Relaxed surfaces of SZnSeMg (R3m)

Miller indices refer to the conventional cell with roughly a = 4.0 Å, c = 19.8 Å. A slab's termination, or an adsorbate's site, needn't be the most stable one. Unless it was free, the lattice is the bulk crystal's, which may come from another functional.

A (01-18) slab (7 Mg, 7 S, 7 Se and 7 Zn atoms), relaxed in r2SCAN with the first 12 atoms held:
28
Lattice="4.0104 0 0 0 11.3375 0 0 0 26.4642" pbc="T T F"
Zn 0 7.013 11.166
Se 2.005 8.443 11.184
Mg 0 1.433 11.291
S 2.005 2.828 11.26
Zn 2.005 4.176 13.17
Se 0 5.605 13.187
Mg 2.005 9.933 13.295
S 0 11.328 13.263
Zn 0 1.339 15.173
Se 2.005 2.768 15.19
Mg 0 7.096 15.298
S 2.005 8.491 15.267
Se 2.005 2.863 7.053
S 2.005 8.569 7.144
Zn 0 1.731 7.654
Mg 0 7.448 7.668
Zn 2.005 9.815 9.07
Mg 2.005 4.238 9.227
Se 0 11.246 9.21
S 0 5.645 9.265
Zn 2.005 9.792 17.232
Se 0 11.221 17.171
S 0 5.662 17.278
Mg 2.005 4.245 17.376
Zn 0 7.413 18.74
Mg 0 1.715 18.916
S 2.005 2.867 19.349
Se 2.005 8.547 19.347

A (11-20) slab (7 Mg, 7 S, 7 Se and 7 Zn atoms), relaxed in r2SCAN:
28
Lattice="6.937 0 0 -2.3185 6.5479 0 0 0 26.3513" pbc="T T F"
Se 2.172 3.249 6.998
S -0.006 0.017 7.08
Mg 4.411 4.248 7.534
Zn 1.95 0.972 7.621
Mg 5.86 0.806 9.098
Zn 1.13 3.997 9.071
S -1.096 3.246 9.183
Se 1.123 6.468 9.184
Se 2.279 3.216 11.148
S -2.278 6.525 11.15
Zn 2.251 0.749 11.19
Mg 4.723 4.078 11.197
Mg 5.876 0.794 13.176
S -1.082 3.236 13.176
Zn 1.125 4.016 13.176
Se 1.118 6.481 13.176
Zn 2.251 0.749 15.161
Se 2.279 3.216 15.204
Mg 4.723 4.078 15.154
S -2.278 6.525 15.202
S -1.096 3.246 17.168
Se 1.123 6.468 17.167
Mg 5.86 0.806 17.253
Zn 1.13 3.997 17.28
Zn 1.95 0.972 18.73
Mg 4.411 4.248 18.817
S -0.006 0.017 19.271
Se 2.172 3.249 19.354

A (10-14) slab (6 Mg, 6 S, 6 Se and 6 Zn atoms), relaxed in r2SCAN with the first 12 atoms held:
24
Lattice="4.0104 0 0 0 8.0128 0 0 0 31.2379" pbc="T T F"
Se 2.005 5.94 11.399
Mg 0 2.043 12.74
Zn 0 5.925 12.829
S 0 4.017 14.18
Se 0 7.947 14.234
Mg 2.005 4.05 15.575
Zn 2.005 7.932 15.663
S 2.005 6.024 17.014
Se 2.005 1.942 17.068
Mg 0 6.058 18.409
Zn 0 1.926 18.498
S 0 0.019 19.848
Zn 0 2.015 8.348
S 0 7.91 8.444
Se 0 4.242 8.476
Zn 2.005 3.988 9.948
Mg 2.005 7.961 9.86
S 2.005 2.012 11.275
Se 0 3.952 19.768
Zn 2.005 3.987 21.09
Mg 2.005 0.056 21.396
S 2.005 2.258 22.692
Se 2.005 5.737 22.798
Mg 0 3.88 23.03
